Relaxed structures from a DFT study of these cases:
- an O vacancy with added H near the interface of amorphous SiO2 on amorphous InGaZnO4 (model 2)
- an O vacancy near the interface of amorphous SiO2 on amorphous InGaZnO4 (model 2)

They can include metastable forms and reference structures, such as a clean host or a free molecule. Learned potentials proposed many of the starting structures, and made any amorphous part.

A periodic cell (Ga20HIn20O149Si35Zn20, net moment 1 μB), relaxed in r2SCAN:
245
Lattice="11 0 0 0 11 0 0 0 26.7144" pbc="T T T"
O 3.422 9.048 0.029
In 8.402 5.837 0.135
In 0.036 8.949 0.054
Zn 9.077 1.118 0.248
O 7.086 1.392 0.154
O 7.311 3.937 0.475
Zn 10.658 3.57 0.676
O 6.729 6.981 0.769
O 9.806 10.48 0.963
O 6.751 9.555 1.051
Ga 2.559 10.531 1.056
Zn 2.657 7.548 1.203
O 9.73 7.706 1.224
Zn 6.081 0.387 1.457
O 3.968 6.276 1.704
O 9.525 2.369 1.805
Zn 2.298 2.551 1.785
O 1.454 9.154 1.75
O 4.237 10.983 1.788
O 1.612 0.823 2.133
O 0.982 4.078 2.053
O 9.056 5.281 2.108
In 8.528 9.164 2.259
Zn 10.688 6.484 2.379
Zn 10.563 0.697 2.456
In 7.871 3.399 2.573
In 5.721 6.672 2.623
O 3.581 3.352 2.885
O 1.475 6.827 2.901
O 6.54 1.836 3.165
In 2.84 5.247 3.193
O 7.489 7.606 3.479
Ga 4.502 10.214 3.467
O 8.907 10.783 3.51
O 6.719 5.017 3.633
Ga 1.599 8.563 3.619
O 3.491 8.713 3.716
O 6.308 10.158 3.78
In 0.045 3.601 3.857
Ga 8.471 5.928 3.868
Zn 4.779 2.358 3.985
O 0.143 1.609 4.24
Zn 1.886 0.792 4.274
Ga 7.317 0.62 4.433
O 9.091 4.027 4.405
O 4.423 6.241 4.433
O 10.068 6.68 4.412
O 3.823 0.609 4.476
O 0.872 9.983 4.588
Zn 10.046 0.075 5.142
O 1.557 4.626 5.075
Zn 6.859 8.649 5.129
Ga 5.705 5.115 5.335
Ga 3.685 7.696 5.472
O 1.761 7.761 5.539
O 8.59 1.339 5.61
O 4.556 3.594 5.564
O 4.999 8.996 5.973
Ga 2.76 3.587 6.133
In 0.233 6.314 6.133
O 6.628 6.715 6.128
O 8.283 9.566 6.099
O 6.144 0.961 6.198
O 2.341 1.772 6.286
In 8.998 3.228 6.423
O 7.005 4.208 6.425
In 4.266 0.067 6.504
Ga 1.056 9.457 6.45
O 10.954 10.955 6.914
O 3.952 6.655 7.044
O 9.519 5.291 7.132
Zn 7.826 0.372 7.275
Zn 6.111 2.667 7.275
Ga 7.702 5.78 7.34
O 2.653 9.873 7.252
Ga 0.866 1.462 7.418
O 10.863 3 7.407
O 10.842 8.301 7.445
Zn 5.539 7.735 7.503
Ga 9.024 8.825 7.578
O 2.803 4.089 7.891
O 8.018 2.243 8.127
O 1.047 6.078 8.2
Ga 2.947 5.923 8.37
O 8.172 7.395 8.369
O 4.395 0.61 8.576
Zn 10.953 4.497 8.652
O 8.351 10.12 8.783
Zn 3.312 2.484 8.874
O 5.384 3.044 9.018
O 1.629 1.423 9.1
O 7.163 5.233 9.092
O 5.388 8.728 9.069
Ga 0.643 7.805 9.23
In 3.505 9.705 9.164
O 2.554 7.739 9.559
Ga 8.576 2.696 9.804
O 4.131 5.731 9.827
Ga 8.69 6.17 9.828
Ga 5.621 4.628 9.934
O 0.497 9.57 10.032
Zn 9.832 10.565 9.991
O 9.927 1.5 10.196
O 9.473 4.378 10.152
O 10.308 7.066 10.25
In 7.024 8.951 10.29
In 5.236 1.311 10.432
Ga 0.662 1.995 10.534
O 3.66 2.63 10.859
O 1.024 3.806 10.867
O 7.332 2.164 11.101
Ga 3.674 7.092 11.122
O 3.488 10.607 11.055
O 7.866 7.126 11.198
O 6.096 10.615 11.347
O 8.739 9.746 11.52
Ga 2.727 3.917 11.667
In 1.559 10.129 11.741
O 5.859 4.744 11.778
Zn 10.566 4.685 11.908
O 5.278 7.854 11.879
O 0.889 1.108 12.12
O 2.947 5.7 12.238
In 9.648 7.953 12.246
O 2.692 8.287 12.287
In 7.685 0.429 12.395
Zn 6.882 3.384 12.666
In 4.41 9.661 12.739
In 6.67 6.421 12.778
O 10.752 6.301 12.873
Zn 1.442 7.058 13.144
O 0.283 9.079 13.317
O 6.214 1.808 13.501
O 2.612 3.429 13.456
O 8.052 4.722 13.54
O 10.332 3.449 13.625
O 2.421 10.523 13.815
O 8.944 0.731 13.908
In 0.976 2.112 13.909
O 8.151 7.592 13.862
In 3.474 5.12 14.242
O 5.54 10.46 14.254
O 5.279 6.26 14.45
Si 1.121 9.876 14.49
Si 9.158 4.09 14.567
Si 5.623 0.983 14.77
O 0.156 0.088 15.032
O 2.155 6.522 15.071
Si 9.518 10.998 15.185
O 4.192 1.6 15.251
Si 8.153 8.128 15.381
O 8.975 9.504 15.407
O 8.299 3.051 15.484
O 9.838 5.041 15.723
Si 5.291 7.281 15.739
O 4.003 8.26 15.68
O 1.661 2.471 15.778
O 6.592 8.196 15.843
O 1.414 8.938 15.773
Si 2.487 7.775 16.049
O 6.604 1.139 16.078
Si 3.197 2.468 16.146
O 3.869 4.056 16.181
Si 7.977 1.867 16.523
O 9.192 0.803 16.551
O 8.831 7.249 16.552
O 5.112 6.279 17.008
Si 9.394 5.833 17.053
Si 4.654 4.799 17.446
O 2.465 7.477 17.633
O 3.259 2.036 17.704
O 5.918 3.929 17.864
O 8.268 5.068 17.936
O 7.941 2.429 18.049
O 10.594 6.147 18.105
O 0.868 0.821 18.381
Si 7.388 3.859 18.533
O 3.675 4.886 18.708
Si 2.105 1.845 18.796
O 10.085 9.749 19.069
Si 2.485 7.932 19.175
O 1.434 3.23 19.285
H 7.678 8.876 19.41
O 2.797 9.505 19.376
Si 10.946 0.073 19.465
Si 10.809 6.529 19.663
O 1.059 7.532 19.812
O 2.908 1.114 20.004
O 3.608 7.138 20.015
Si 9.023 8.915 19.977
O 9.792 1.091 20.059
O 7.332 3.934 20.149
Si 3.805 5.548 20.185
O 9.551 7.418 20.258
O 0.069 5.157 20.497
Si 2.537 10.632 20.517
Si 1.263 4.06 20.67
O 0.906 10.642 20.726
O 5.259 5.381 20.815
O 2.634 4.844 21.047
Si 6.498 4.54 21.412
O 8.797 9.947 21.392
Si 9.21 0.746 21.497
O 0.973 2.951 21.803
O 3.415 10.37 21.818
O 7.668 0.935 21.952
O 5.861 3.334 22.273
O 7.43 5.52 22.272
O 5.957 9.858 22.333
Si 7.443 10.398 22.512
O 10.189 1.193 22.651
Si 4.557 10.546 22.932
Si 0.303 2.298 23.112
O 5.008 1.058 23.263
O 8.252 7.839 23.317
O 9.765 5.829 23.502
Si 8.184 6.202 23.543
Si 5.37 2.604 23.612
O 10.567 3.451 23.924
O 8.125 10.264 23.946
O 1.345 1.517 24.064
O 4.006 3.252 24.23
O 3.971 9.821 24.221
O 1.198 5.53 24.324
Si 10.683 4.963 24.489
Si 8.82 8.851 24.482
O 6.547 2.758 24.723
O 3.267 7.285 24.734
O 10.371 8.962 24.786
O 7.564 5.799 24.942
Si 4.005 8.624 25.318
Si 2.197 6.236 25.397
O 5.591 8.37 25.502
Si 1.218 1.373 25.694
Si 3.591 3.472 25.786
O 8.122 8.454 25.881
O 3.053 4.966 26.016
O 10.205 4.943 26.05
O 10.799 1.919 26.217
O 1.568 10.887 26.19
O 2.395 2.436 26.297
Si 6.481 2.831 26.358
O 1.35 7.043 26.509
O 4.877 3.031 26.686
Si 6.701 8.377 26.652

A periodic cell (Ga20HIn20O149Si35Zn20, net moment 1 μB), relaxed in r2SCAN:
245
Lattice="11 0 0 0 11 0 0 0 26.7144" pbc="T T T"
In 10.969 8.975 0.022
O 7.037 1.443 0.132
O 3.382 8.998 0.128
Zn 9.025 1.124 0.241
In 8.416 5.859 0.158
O 7.234 3.983 0.538
Zn 10.659 3.523 0.677
O 6.707 7.013 0.732
O 6.702 9.575 1.016
O 9.741 10.484 0.966
Ga 2.504 10.499 1.09
Zn 2.574 7.512 1.231
O 9.663 7.698 1.183
Zn 6.008 0.396 1.367
O 3.936 6.268 1.712
O 4.192 0.002 1.79
O 9.492 2.364 1.809
Zn 2.288 2.525 1.786
O 1.362 9.147 1.783
O 0.976 4.05 2.049
O 1.576 0.813 2.147
O 9.058 5.286 2.122
In 8.465 9.177 2.235
Zn 10.658 6.527 2.369
Zn 10.525 0.689 2.457
In 7.848 3.408 2.581
In 5.707 6.665 2.587
O 3.559 3.335 2.894
O 1.447 6.814 2.919
O 6.524 1.846 3.174
In 2.828 5.234 3.199
O 7.462 7.61 3.462
Ga 4.489 10.22 3.46
O 8.892 10.77 3.517
O 6.709 5.03 3.638
Ga 1.567 8.567 3.633
O 3.462 8.728 3.713
In 0.028 3.6 3.847
O 6.294 10.154 3.777
Ga 8.457 5.941 3.87
Zn 4.771 2.359 3.992
O 0.122 1.613 4.248
Zn 1.867 0.797 4.282
Ga 7.309 0.621 4.415
O 9.084 4.042 4.412
O 4.416 6.249 4.427
O 10.043 6.712 4.419
O 3.808 0.611 4.477
O 0.852 9.992 4.613
Zn 10.035 0.076 5.149
O 1.54 4.626 5.077
Zn 6.848 8.653 5.122
Ga 5.696 5.13 5.338
Ga 3.674 7.7 5.46
O 1.749 7.766 5.542
O 8.576 1.341 5.603
O 4.545 3.607 5.564
O 4.984 9 5.967
Ga 2.751 3.59 6.134
In 0.223 6.322 6.125
O 6.629 6.726 6.138
O 8.269 9.562 6.106
O 6.134 0.966 6.201
O 2.329 1.776 6.285
In 8.99 3.233 6.417
O 6.995 4.22 6.435
In 4.258 0.072 6.499
Ga 1.045 9.468 6.464
O 10.94 10.964 6.936
O 3.948 6.656 7.035
O 9.515 5.303 7.137
Zn 7.82 0.372 7.266
Zn 6.106 2.67 7.274
O 2.645 9.881 7.257
Ga 0.861 1.471 7.425
O 10.852 3.005 7.408
Ga 7.695 5.786 7.355
Zn 5.525 7.748 7.495
O 10.839 8.307 7.459
Ga 9.021 8.826 7.58
O 2.795 4.089 7.894
O 8.025 2.246 8.122
O 1.054 6.09 8.197
Ga 2.953 5.921 8.367
O 8.173 7.403 8.397
O 4.39 0.622 8.572
Zn 10.958 4.511 8.633
O 8.364 10.131 8.782
Zn 3.316 2.495 8.89
O 5.388 3.051 9.021
O 1.628 1.441 9.108
O 7.18 5.228 9.114
O 5.394 8.739 9.064
Ga 0.658 7.808 9.236
In 3.507 9.716 9.16
O 2.571 7.743 9.562
Ga 8.599 2.708 9.788
O 4.14 5.729 9.824
Ga 8.712 6.168 9.84
Ga 5.63 4.629 9.947
O 0.537 9.576 10.045
Zn 9.872 10.563 9.961
O 9.505 4.382 10.149
O 9.933 1.5 10.225
O 10.331 7.066 10.265
In 7.049 8.935 10.273
In 5.25 1.306 10.423
Ga 0.671 2.01 10.55
O 3.686 2.641 10.879
O 1.056 3.814 10.888
O 3.517 10.631 11.049
O 7.348 2.182 11.077
Ga 3.695 7.107 11.108
O 7.897 7.118 11.222
O 6.141 10.614 11.329
O 8.787 9.734 11.501
Ga 2.759 3.939 11.683
O 5.853 4.758 11.801
In 1.593 10.147 11.76
Zn 10.607 4.702 11.907
O 5.313 7.852 11.851
O 0.917 1.12 12.133
O 2.962 5.736 12.237
In 7.767 0.444 12.33
In 9.674 7.952 12.261
O 2.737 8.316 12.293
Zn 6.873 3.376 12.65
In 4.47 9.671 12.697
In 6.69 6.431 12.797
O 10.791 6.307 12.893
Zn 1.46 7.121 13.167
O 0.339 9.066 13.368
O 6.301 1.755 13.466
O 2.639 3.494 13.483
O 10.332 3.388 13.58
O 8.053 4.692 13.551
O 2.451 10.557 13.827
O 8.919 0.623 13.944
In 1.032 2.126 13.92
O 8.184 7.584 13.894
In 3.5 5.215 14.236
O 5.533 10.43 14.265
Si 9.169 4.02 14.537
O 5.29 6.382 14.478
Si 1.167 9.906 14.522
Si 5.673 0.959 14.734
O 0.186 0.117 15.038
O 4.263 1.669 15.142
O 2.206 6.601 15.139
Si 9.555 10.945 15.214
Si 8.226 8.088 15.424
O 8.328 2.994 15.482
O 9.114 9.423 15.482
O 9.901 4.951 15.675
O 1.751 2.512 15.779
Si 5.338 7.36 15.8
O 4.045 8.335 15.841
O 1.468 9.015 15.841
O 6.674 8.225 15.91
O 6.62 1.096 16.067
Si 3.305 2.542 16.063
O 3.964 4.134 16.13
Si 2.521 7.842 16.134
Si 7.991 1.814 16.526
O 9.213 0.755 16.576
O 8.884 7.136 16.559
Si 9.492 5.729 17.011
O 5.151 6.34 17.055
Si 4.727 4.839 17.434
O 3.467 2.135 17.622
O 2.41 7.542 17.743
O 6.021 4.006 17.818
O 7.933 2.374 18.047
O 8.468 4.965 18.012
O 10.804 5.999 17.983
O 1.081 0.889 18.149
Si 7.452 3.82 18.545
Si 2.303 1.863 18.676
O 3.732 4.885 18.694
O 10.52 9.68 18.717
Si 0.1 0.153 19.178
O 1.546 3.172 19.245
Si 2.486 7.974 19.278
Si 10.84 6.335 19.544
O 3.004 9.454 19.569
O 9.881 0.954 19.87
O 3.133 1.113 19.857
O 0.863 7.759 19.859
O 9.589 7.304 19.979
Si 10.345 8.749 20.034
O 7.326 3.891 20.152
Si 3.818 5.431 20.219
O 3.313 6.966 20.186
O 0.296 5.122 20.465
Si 2.656 10.736 20.527
O 1.038 10.759 20.485
Si 1.382 3.894 20.679
O 5.299 5.402 20.794
O 2.787 4.565 21.106
O 9.859 9.671 21.249
Si 9.41 0.31 21.303
O 7.805 0.27 21.41
Si 6.486 4.482 21.416
H 7.424 8.79 21.378
O 0.961 2.804 21.763
O 3.185 10.639 22.006
O 5.787 3.28 22.245
Si 7.217 9.954 22.229
O 7.405 5.408 22.324
O 10.111 1.103 22.505
O 5.63 9.98 22.462
Si 0.24 2.128 23.054
Si 4.352 10.686 23.125
O 8.355 7.66 23.34
O 9.76 5.608 23.444
O 4.809 1.175 23.521
Si 8.212 6.066 23.573
O 8.044 10.086 23.636
Si 5.288 2.708 23.667
O 10.62 3.309 23.924
O 1.262 1.338 24.031
O 3.965 3.472 24.247
O 1.171 5.481 24.338
Si 8.784 8.831 24.384
O 3.742 9.881 24.363
Si 10.685 4.823 24.483
O 6.494 2.894 24.742
O 3.193 7.274 24.795
O 10.32 9.023 24.761
O 7.593 5.716 24.987
Si 2.111 6.223 25.44
Si 3.91 8.629 25.377
O 5.51 8.407 25.483
Si 1.173 1.306 25.67
Si 3.515 3.508 25.807
O 8.056 8.517 25.803
O 10.185 4.851 26.036
O 2.924 4.965 26.137
O 10.769 1.868 26.225
O 2.354 2.393 26.228
O 1.514 10.834 26.224
Si 6.422 2.897 26.376
O 1.247 7.05 26.526
Si 6.66 8.403 26.599
O 4.806 3.045 26.695

A periodic cell (Ga20HIn20O149Si35Zn20, net moment 1 μB), relaxed in r2SCAN:
245
Lattice="11 0 0 0 11 0 0 0 26.7144" pbc="T T T"
In 10.964 9.001 0.025
O 3.355 8.996 0.103
O 7.088 1.41 0.218
In 8.414 5.886 0.159
Zn 9.074 1.139 0.283
O 7.282 3.985 0.565
Zn 10.658 3.582 0.687
O 6.694 7.005 0.765
O 9.762 10.494 1.001
O 6.702 9.575 1.075
Ga 2.503 10.503 1.089
Zn 2.569 7.484 1.221
O 9.689 7.707 1.182
Zn 6.063 0.405 1.528
O 3.931 6.234 1.694
O 9.528 2.394 1.844
Zn 2.301 2.517 1.806
O 1.367 9.132 1.757
O 4.197 10.982 1.79
O 1.002 4.053 2.052
O 9.063 5.308 2.133
O 1.58 0.807 2.151
In 8.486 9.175 2.268
Zn 10.658 6.528 2.388
Zn 10.536 0.695 2.494
In 7.874 3.415 2.628
In 5.689 6.654 2.609
O 3.591 3.334 2.881
O 1.45 6.812 2.919
O 6.532 1.844 3.189
In 2.824 5.221 3.205
O 7.458 7.617 3.474
Ga 4.473 10.209 3.47
O 8.886 10.781 3.539
O 6.714 5.031 3.649
Ga 1.566 8.558 3.633
O 3.46 8.71 3.708
In 0.035 3.598 3.849
O 6.284 10.175 3.778
Ga 8.457 5.958 3.887
Zn 4.768 2.356 4.013
Zn 1.87 0.794 4.31
O 0.13 1.613 4.265
O 9.096 4.054 4.429
O 4.411 6.241 4.429
O 10.043 6.733 4.432
O 3.808 0.605 4.489
Ga 7.3 0.624 4.464
O 0.857 9.986 4.608
O 1.548 4.622 5.078
Zn 6.846 8.657 5.13
Zn 10.03 0.072 5.168
Ga 5.695 5.124 5.348
Ga 3.672 7.692 5.47
O 1.75 7.761 5.547
O 8.585 1.352 5.626
O 4.543 3.605 5.574
O 4.984 8.996 5.964
Ga 2.748 3.592 6.149
In 0.217 6.321 6.143
O 6.626 6.721 6.133
O 8.265 9.573 6.113
O 6.14 0.963 6.205
O 2.334 1.774 6.297
In 9.005 3.238 6.442
O 6.999 4.213 6.433
In 4.262 0.065 6.515
Ga 1.05 9.46 6.468
O 10.95 10.96 6.935
O 3.952 6.651 7.041
O 9.517 5.298 7.143
Zn 7.83 0.38 7.296
Zn 6.117 2.67 7.286
Ga 7.698 5.785 7.349
O 2.65 9.872 7.266
Ga 0.864 1.465 7.437
O 10.867 3.006 7.428
Zn 5.532 7.742 7.501
O 10.836 8.306 7.459
Ga 9.017 8.828 7.589
O 2.796 4.093 7.907
O 8.023 2.248 8.139
O 1.052 6.086 8.204
Ga 2.953 5.93 8.38
O 8.169 7.397 8.381
O 4.402 0.611 8.583
Zn 10.982 4.497 8.678
O 8.357 10.124 8.796
Zn 3.321 2.49 8.889
O 5.386 3.047 9.026
O 1.643 1.422 9.111
O 7.174 5.227 9.1
O 5.395 8.735 9.067
Ga 0.65 7.807 9.241
In 3.51 9.709 9.176
O 2.564 7.738 9.566
Ga 8.593 2.696 9.814
O 4.144 5.736 9.831
Ga 8.701 6.166 9.833
Ga 5.631 4.63 9.943
Zn 9.843 10.563 10.004
O 0.51 9.568 10.052
O 9.946 1.499 10.201
O 9.489 4.377 10.161
O 10.317 7.062 10.255
In 7.028 8.94 10.302
In 5.248 1.31 10.441
Ga 0.68 1.996 10.547
O 3.674 2.631 10.874
O 1.046 3.811 10.864
O 7.345 2.158 11.1
Ga 3.692 7.093 11.133
O 3.504 10.609 11.065
O 7.882 7.12 11.206
O 6.111 10.613 11.347
O 8.753 9.737 11.527
Ga 2.746 3.925 11.681
O 5.872 4.744 11.785
In 1.577 10.128 11.759
Zn 10.589 4.687 11.915
O 5.303 7.856 11.878
O 0.912 1.109 12.13
O 2.973 5.707 12.253
In 9.668 7.948 12.256
O 2.718 8.29 12.298
In 7.699 0.42 12.404
Zn 6.903 3.382 12.662
In 6.692 6.418 12.788
In 4.43 9.66 12.752
O 10.787 6.304 12.875
Zn 1.465 7.078 13.185
O 0.32 9.067 13.347
O 6.248 1.803 13.497
O 2.625 3.446 13.469
O 8.079 4.716 13.527
O 10.347 3.429 13.601
O 2.451 10.526 13.822
O 8.977 0.717 13.901
In 0.998 2.113 13.92
O 8.182 7.584 13.867
In 3.493 5.136 14.261
O 5.582 10.458 14.251
O 5.311 6.263 14.46
Si 1.157 9.88 14.513
Si 9.182 4.075 14.553
Si 5.653 0.982 14.767
O 0.186 0.095 15.036
O 2.198 6.546 15.116
O 4.215 1.601 15.216
Si 9.546 10.992 15.186
Si 8.207 8.112 15.392
O 9.014 9.496 15.402
O 8.319 3.045 15.473
O 9.889 5.017 15.69
O 4.058 8.283 15.672
O 1.697 2.488 15.779
Si 5.331 7.285 15.751
O 1.468 8.961 15.804
O 6.65 8.172 15.869
O 6.62 1.149 16.082
Si 3.238 2.475 16.127
Si 2.549 7.807 16.087
O 3.927 4.055 16.175
O 9.212 0.802 16.544
Si 8 1.868 16.525
O 8.916 7.228 16.538
Si 9.49 5.814 17.032
O 5.112 6.29 17.018
Si 4.696 4.799 17.454
O 3.318 2.036 17.677
O 2.574 7.55 17.678
O 5.991 3.978 17.871
O 8.376 5.059 17.941
O 7.973 2.434 18.046
O 10.737 6.096 18.033
O 0.932 0.803 18.333
Si 7.462 3.876 18.536
O 3.712 4.837 18.716
Si 2.152 1.826 18.754
O 10.271 9.669 18.909
Si 2.579 7.898 19.249
O 1.462 3.191 19.263
Si 10.98 0.045 19.397
H 7.855 8.98 19.424
Si 10.885 6.473 19.607
O 2.939 9.447 19.561
O 1.149 7.452 19.832
Si 9.223 8.911 19.942
O 9.801 0.99 20.034
O 2.99 1.109 19.95
O 3.683 7.05 20.065
O 9.616 7.348 20.131
O 7.401 3.962 20.154
Si 3.815 5.452 20.216
O 0.08 5.098 20.456
Si 2.561 10.678 20.537
Si 1.247 3.987 20.658
O 0.952 10.676 20.684
O 5.234 5.217 20.899
O 2.624 4.758 21.057
O 9.318 9.791 21.343
Si 6.564 4.499 21.435
Si 9.258 0.429 21.457
O 7.657 0.701 21.75
O 0.915 2.878 21.781
O 3.325 10.625 21.957
O 6.033 3.208 22.299
O 7.407 5.519 22.331
O 5.81 9.719 22.451
O 10.075 1.136 22.641
Si 6.918 10.837 22.877
Si 4.457 10.425 23.026
Si 0.19 2.235 23.074
O 8.201 7.881 23.35
O 5.533 0.845 23.391
O 9.743 5.863 23.531
Si 8.166 6.254 23.58
Si 5.572 2.57 23.677
O 10.487 3.427 23.879
O 7.921 10.384 24.023
O 1.25 1.482 24.052
O 4.093 2.944 24.206
O 1.172 5.465 24.302
O 3.809 9.874 24.35
Si 10.641 4.927 24.471
Si 8.705 8.963 24.459
O 3.233 7.277 24.74
O 6.682 2.825 24.806
O 10.255 9.15 24.775
O 7.551 5.835 24.983
Si 2.187 6.164 25.363
Si 3.93 8.602 25.39
O 5.529 8.427 25.519
Si 1.169 1.337 25.679
Si 3.607 3.356 25.733
O 3.123 4.878 25.839
O 8.06 8.523 25.879
O 10.172 4.905 26.039
O 10.78 1.92 26.24
O 1.508 10.851 26.204
O 2.397 2.365 26.258
Si 6.506 2.857 26.445
O 1.339 6.933 26.499
O 4.884 2.994 26.674
Si 6.656 8.409 26.663

A periodic cell (Ga20HIn20O149Si35Zn20, net moment 1 μB), relaxed in r2SCAN:
245
Lattice="11 0 0 0 11 0 0 0 26.7144" pbc="T T T"
O 4.804 3.064 0.03
In 10.94 8.97 0.042
In 8.402 5.838 0.15
O 7.024 1.432 0.189
O 3.39 9.005 0.182
Zn 9.035 1.156 0.263
O 7.26 3.958 0.562
Zn 10.664 3.556 0.687
O 6.678 6.936 0.753
O 6.661 9.486 1.022
O 9.717 10.503 0.981
Zn 5.866 0.24 1.056
Ga 2.467 10.505 1.101
O 9.652 7.736 1.25
Zn 2.571 7.516 1.254
O 3.928 6.268 1.745
O 4.166 0.033 1.79
Zn 2.295 2.54 1.765
O 1.34 9.159 1.809
O 9.517 2.393 1.854
O 0.985 4.078 2.065
O 9.058 5.308 2.144
O 1.572 0.83 2.174
In 8.443 9.215 2.255
Zn 10.661 6.553 2.387
Zn 10.528 0.698 2.476
In 7.864 3.433 2.618
In 5.699 6.675 2.618
O 3.501 3.322 2.973
O 1.446 6.83 2.954
In 2.813 5.241 3.221
O 6.56 1.98 3.352
O 7.452 7.639 3.478
Ga 4.518 10.259 3.461
O 8.906 10.796 3.541
Ga 1.583 8.587 3.649
O 6.722 5.067 3.668
O 3.481 8.763 3.726
In 0.025 3.594 3.837
O 6.316 10.19 3.793
Ga 8.461 5.975 3.882
Zn 4.782 2.395 4.031
Zn 1.886 0.82 4.29
O 0.136 1.625 4.289
Ga 7.324 0.663 4.441
O 9.113 4.068 4.445
O 4.414 6.262 4.445
O 3.825 0.626 4.497
O 10.039 6.741 4.452
O 0.873 10.006 4.634
O 1.517 4.636 5.103
Zn 6.857 8.686 5.133
Zn 10.047 0.077 5.171
Ga 5.701 5.144 5.358
Ga 3.685 7.719 5.473
O 4.537 3.642 5.604
O 1.761 7.773 5.559
O 8.6 1.341 5.651
O 5.002 9.009 5.984
In 0.223 6.329 6.144
O 6.638 6.73 6.145
O 8.29 9.566 6.117
O 6.15 0.964 6.244
Ga 2.741 3.611 6.157
O 2.347 1.792 6.309
In 9.012 3.238 6.442
O 7.011 4.222 6.435
In 4.273 0.077 6.516
Ga 1.06 9.474 6.48
O 3.957 6.668 7.045
O 10.958 10.965 6.954
O 9.532 5.304 7.147
Zn 7.836 0.378 7.298
Zn 6.13 2.677 7.284
Ga 7.715 5.788 7.349
O 2.665 9.88 7.272
Ga 0.872 1.473 7.438
O 10.872 3.013 7.435
Zn 5.547 7.744 7.502
O 10.847 8.311 7.462
Ga 9.028 8.83 7.597
O 2.788 4.107 7.919
O 8.034 2.257 8.145
O 1.056 6.091 8.197
Ga 2.96 5.946 8.38
O 8.184 7.397 8.387
O 4.406 0.612 8.591
Zn 0.005 4.495 8.689
O 8.361 10.123 8.8
Zn 3.326 2.496 8.886
O 5.39 3.054 9.018
O 1.652 1.428 9.111
O 7.189 5.226 9.097
O 5.406 8.727 9.07
Ga 0.657 7.809 9.239
In 3.529 9.706 9.176
O 2.57 7.737 9.558
Ga 8.605 2.69 9.82
O 4.162 5.745 9.823
Ga 8.716 6.159 9.834
Ga 5.645 4.633 9.938
O 0.508 9.569 10.047
Zn 9.838 10.564 10.016
O 9.96 1.497 10.202
O 9.501 4.372 10.164
O 10.329 7.059 10.251
In 7.034 8.927 10.309
In 5.265 1.319 10.433
Ga 0.692 1.994 10.552
O 3.688 2.63 10.869
O 1.057 3.813 10.85
O 7.351 2.144 11.096
Ga 3.71 7.083 11.136
O 3.505 10.596 11.061
O 7.895 7.109 11.204
O 6.109 10.612 11.319
O 8.746 9.722 11.525
Ga 2.753 3.918 11.681
In 1.58 10.124 11.749
O 5.896 4.739 11.773
Zn 10.599 4.666 11.93
O 5.321 7.857 11.87
O 0.933 1.109 12.13
O 2.999 5.694 12.252
In 9.681 7.939 12.261
O 2.726 8.276 12.284
In 7.669 0.394 12.423
Zn 6.921 3.375 12.659
In 6.711 6.406 12.79
In 4.419 9.644 12.755
O 10.808 6.296 12.863
Zn 1.487 7.058 13.192
O 0.33 9.066 13.318
O 6.241 1.806 13.485
O 2.626 3.438 13.459
O 8.104 4.699 13.512
O 10.362 3.406 13.594
O 2.467 10.509 13.805
O 8.979 0.663 13.888
In 1.017 2.096 13.938
O 8.207 7.561 13.863
O 5.616 10.455 14.204
In 3.507 5.112 14.273
O 5.325 6.253 14.436
Si 1.168 9.868 14.495
Si 9.194 4.048 14.552
Si 5.659 0.972 14.756
O 0.202 0.087 15.012
O 2.216 6.533 15.103
O 4.219 1.571 15.211
Si 9.561 10.957 15.18
O 8.323 3.006 15.445
Si 8.228 8.079 15.395
O 9.067 9.447 15.404
O 4.069 8.278 15.621
O 9.896 4.981 15.691
Si 5.345 7.283 15.726
O 1.731 2.481 15.784
O 6.661 8.175 15.832
O 1.473 8.938 15.772
O 6.633 1.114 16.058
Si 3.269 2.458 16.146
Si 2.568 7.801 16.073
O 3.964 4.039 16.155
O 9.223 0.774 16.527
Si 8.009 1.837 16.513
O 8.892 7.168 16.541
Si 9.506 5.769 17.048
O 5.125 6.288 16.985
Si 4.722 4.796 17.444
O 3.38 2.042 17.693
O 2.609 7.57 17.657
O 6.022 3.984 17.847
O 7.969 2.394 18.026
O 8.425 4.999 17.98
O 10.779 6.07 18.003
O 1.01 0.819 18.295
Si 7.474 3.829 18.552
O 3.721 4.848 18.685
Si 2.228 1.806 18.791
O 10.361 9.671 18.819
Si 2.614 7.919 19.237
Si 0.028 0.061 19.339
O 1.535 3.17 19.299
H 7.954 9.038 19.379
Si 10.93 6.456 19.581
O 2.948 9.462 19.552
O 1.193 7.431 19.805
O 9.834 1.003 19.947
Si 9.326 8.927 19.882
O 3.06 1.079 19.978
O 3.733 7.072 20.022
O 9.662 7.346 20.065
O 7.381 3.851 20.164
Si 3.853 5.477 20.185
O 0.124 5.086 20.436
O 0.964 10.715 20.641
Si 2.576 10.662 20.585
Si 1.308 3.996 20.673
O 5.298 5.251 20.807
O 2.675 4.795 21.048
O 9.528 9.796 21.274
Si 9.293 0.443 21.382
Si 6.522 4.417 21.425
O 7.689 0.514 21.65
O 0.991 2.922 21.831
O 3.174 10.529 22.048
O 5.858 3.215 22.287
O 7.411 5.386 22.33
Si 7.223 10.074 22.366
O 10.098 1.186 22.56
O 5.634 9.951 22.609
Si 0.236 2.209 23.068
Si 4.314 10.666 23.166
O 8.255 7.707 23.34
O 9.745 5.706 23.507
O 4.744 1.172 23.55
Si 8.174 6.098 23.57
Si 5.295 2.678 23.687
O 8.022 10.157 23.818
O 10.581 3.357 23.971
O 1.258 1.412 24.059
O 3.996 3.489 24.279
O 1.159 5.498 24.376
Si 8.754 8.827 24.418
Si 10.663 4.872 24.504
O 3.719 9.92 24.458
O 6.488 2.842 24.788
O 3.163 7.292 24.836
O 10.297 8.971 24.798
O 7.556 5.717 24.986
Si 3.891 8.635 25.413
Si 2.095 6.232 25.473
O 5.486 8.366 25.504
Si 1.169 1.336 25.683
Si 3.525 3.526 25.826
O 8.058 8.42 25.846
O 10.18 4.893 26.073
O 2.921 4.976 26.166
O 1.494 10.857 26.241
O 10.775 1.898 26.27
O 2.365 2.405 26.273
Si 6.414 2.89 26.412
O 1.235 7.049 26.578
Si 6.644 8.311 26.601
